Relaxed structures: Ag2Ga2STe3

Hydrostatic pressure was applied to Ag2Ga2STe3. The atoms and the lattice relaxed at each pressure.

Ag2Ga2STe3 (C2), relaxed in HISS+SOC (our DFT code):
{"group": "C2", "cell": {"a": 12.965, "b": 6.282, "c": 6.145, "beta": 116.59}, "sites": [["Ag", "4c", 0.1137, 0.9995, 0.8414], ["Ga", "4c", 0.1191, 0.4619, 0.3858], ["S", "2b", 0, 0.2681, 0.5], ["Te", "2a", 0, 0.6942, 0], ["Te", "4c", 0.2497, 0.221, 0.2682]]}

Ag2Ga2STe3 (C2), relaxed in WC (SIESTA):
{"group": "C2", "cell": {"a": 13.053, "b": 6.287, "c": 6.057, "beta": 116.84}, "sites": [["Ag", "4c", 0.1052, 0.9881, 0.7919], ["Ga", "4c", 0.1227, 0.4682, 0.3799], ["S", "2b", 0, 0.2792, 0.5], ["Te", "2a", 0, 0.7192, 0], ["Te", "4c", 0.2413, 0.2081, 0.2431]]}

Ag2Ga2STe3 (C2), at 1.5 GPa, relaxed in HSE06 (our DFT code):
{"group": "C2", "cell": {"a": 12.92, "b": 6.247, "c": 6.103, "beta": 116.55}, "sites": [["Ag", "4c", 0.1124, 0.9987, 0.8366], ["Ga", "4c", 0.1197, 0.4624, 0.3854], ["S", "2b", 0, 0.2665, 0.5], ["Te", "2a", 0, 0.6988, 0], ["Te", "4c", 0.249, 0.2198, 0.2632]]}

Ag2Ga2STe3 (C2), at 1.5 GPa, relaxed in PBEsol (our DFT code):
{"group": "C2", "cell": {"a": 12.901, "b": 6.133, "c": 5.999, "beta": 116.31}, "sites": [["Ag", "4c", 0.1106, 0.9968, 0.8249], ["Ga", "4c", 0.1206, 0.4633, 0.3842], ["S", "2b", 0, 0.2639, 0.5], ["Te", "2a", 0, 0.71, 0], ["Te", "4c", 0.2471, 0.2165, 0.2527]]}

Ag2Ga2STe3 (C2), at 1.5 GPa, relaxed in r2SCAN (our DFT code):
{"group": "C2", "cell": {"a": 12.899, "b": 6.25, "c": 6.071, "beta": 116.78}, "sites": [["Ag", "4c", 0.1097, 0.9942, 0.8189], ["Ga", "4c", 0.1206, 0.4649, 0.3838], ["S", "2b", 0, 0.2729, 0.5], ["Te", "2a", 0, 0.7057, 0], ["Te", "4c", 0.2454, 0.2152, 0.2562]]}

Ag2Ga2STe3 (C2), at 1.5 GPa, relaxed in HISS+SOC (our DFT code):
{"group": "C2", "cell": {"a": 12.846, "b": 6.231, "c": 6.084, "beta": 116.61}, "sites": [["Ag", "4c", 0.1125, 0.9991, 0.8383], ["Ga", "4c", 0.1196, 0.4621, 0.3858], ["S", "2b", 0, 0.268, 0.5], ["Te", "2a", 0, 0.696, 0], ["Te", "4c", 0.2493, 0.2202, 0.2657]]}

Ag2Ga2STe3 (C2), at 1.5 GPa, relaxed in WC (SIESTA):
{"group": "C2", "cell": {"a": 12.855, "b": 6.27, "c": 5.977, "beta": 117.28}, "sites": [["Ag", "4c", 0.1019, 0.9821, 0.7692], ["Ga", "4c", 0.1242, 0.4715, 0.3761], ["S", "2b", 0, 0.2892, 0.5], ["Te", "2a", 0, 0.7279, 0], ["Te", "4c", 0.2369, 0.2014, 0.2347]]}

Ag2Ga2STe3 (C2), at 3 GPa, relaxed in HSE06 (our DFT code):
{"group": "C2", "cell": {"a": 12.801, "b": 6.208, "c": 6.044, "beta": 116.66}, "sites": [["Ag", "4c", 0.111, 0.9968, 0.8286], ["Ga", "4c", 0.1203, 0.4636, 0.3844], ["S", "2b", 0, 0.2693, 0.5], ["Te", "2a", 0, 0.7023, 0], ["Te", "4c", 0.2474, 0.2173, 0.2594]]}

Ag2Ga2STe3 (C2), at 3 GPa, relaxed in PBEsol (our DFT code):
{"group": "C2", "cell": {"a": 12.682, "b": 6.16, "c": 5.9, "beta": 117.26}, "sites": [["Ag", "4c", 0.1036, 0.9824, 0.7757], ["Ga", "4c", 0.1235, 0.471, 0.3771], ["S", "2b", 0, 0.2866, 0.5], ["Te", "2a", 0, 0.7279, 0], ["Te", "4c", 0.2374, 0.2029, 0.2357]]}

Ag2Ga2STe3 (C2), at 3 GPa, relaxed in r2SCAN (our DFT code):
{"group": "C2", "cell": {"a": 12.733, "b": 6.257, "c": 5.979, "beta": 117.44}, "sites": [["Ag", "4c", 0.1041, 0.9841, 0.7843], ["Ga", "4c", 0.1228, 0.4701, 0.3805], ["S", "2b", 0, 0.2871, 0.5], ["Te", "2a", 0, 0.7173, 0], ["Te", "4c", 0.2385, 0.2072, 0.2437]]}

Ag2Ga2STe3 (C2), at 3 GPa, relaxed in HISS+SOC (our DFT code):
{"group": "C2", "cell": {"a": 12.74, "b": 6.189, "c": 6.029, "beta": 116.65}, "sites": [["Ag", "4c", 0.1113, 0.9984, 0.8338], ["Ga", "4c", 0.12, 0.4627, 0.3855], ["S", "2b", 0, 0.269, 0.5], ["Te", "2a", 0, 0.6981, 0], ["Te", "4c", 0.2486, 0.2189, 0.263]]}

Ag2Ga2STe3 (C2), at 3 GPa, relaxed in WC (SIESTA):
{"group": "C2", "cell": {"a": 12.707, "b": 6.238, "c": 5.919, "beta": 117.37}, "sites": [["Ag", "4c", 0.1016, 0.98, 0.7604], ["Ga", "4c", 0.1247, 0.4731, 0.3735], ["S", "2b", 0, 0.2933, 0.5], ["Te", "2a", 0, 0.733, 0], ["Te", "4c", 0.2347, 0.1974, 0.2304]]}

Ag2Ga2STe3 (C2), at 4.5 GPa, relaxed in HSE06 (our DFT code):
{"group": "C2", "cell": {"a": 12.672, "b": 6.196, "c": 5.97, "beta": 117.14}, "sites": [["Ag", "4c", 0.1076, 0.9892, 0.8017], ["Ga", "4c", 0.1218, 0.468, 0.3808], ["S", "2b", 0, 0.281, 0.5], ["Te", "2a", 0, 0.7132, 0], ["Te", "4c", 0.2414, 0.2092, 0.2492]]}

Ag2Ga2STe3 (C2), at 4.5 GPa, relaxed in PBEsol (our DFT code):
{"group": "C2", "cell": {"a": 12.519, "b": 6.137, "c": 5.851, "beta": 117.44}, "sites": [["Ag", "4c", 0.1028, 0.9799, 0.7637], ["Ga", "4c", 0.1242, 0.473, 0.3737], ["S", "2b", 0, 0.2918, 0.5], ["Te", "2a", 0, 0.734, 0], ["Te", "4c", 0.2347, 0.1977, 0.2308]]}

Ag2Ga2STe3 (C2), at 4.5 GPa, relaxed in r2SCAN (our DFT code):
{"group": "C2", "cell": {"a": 12.587, "b": 6.236, "c": 5.922, "beta": 117.68}, "sites": [["Ag", "4c", 0.1026, 0.9809, 0.7715], ["Ga", "4c", 0.1237, 0.4721, 0.3784], ["S", "2b", 0, 0.2921, 0.5], ["Te", "2a", 0, 0.7228, 0], ["Te", "4c", 0.2356, 0.2032, 0.2382]]}

Ag2Ga2STe3 (C2), at 4.5 GPa, relaxed in HISS+SOC (our DFT code):
{"group": "C2", "cell": {"a": 12.635, "b": 6.162, "c": 5.977, "beta": 116.81}, "sites": [["Ag", "4c", 0.11, 0.9959, 0.8246], ["Ga", "4c", 0.1207, 0.4642, 0.3843], ["S", "2b", 0, 0.2727, 0.5], ["Te", "2a", 0, 0.7022, 0], ["Te", "4c", 0.2465, 0.2161, 0.2588]]}

Ag2Ga2STe3 (C2), at 4.5 GPa, relaxed in WC (SIESTA):
{"group": "C2", "cell": {"a": 12.55, "b": 6.202, "c": 5.872, "beta": 117.31}, "sites": [["Ag", "4c", 0.1025, 0.9793, 0.7533], ["Ga", "4c", 0.125, 0.4745, 0.3696], ["S", "2b", 0, 0.2965, 0.5], ["Te", "2a", 0, 0.7384, 0], ["Te", "4c", 0.2328, 0.1923, 0.2275]]}
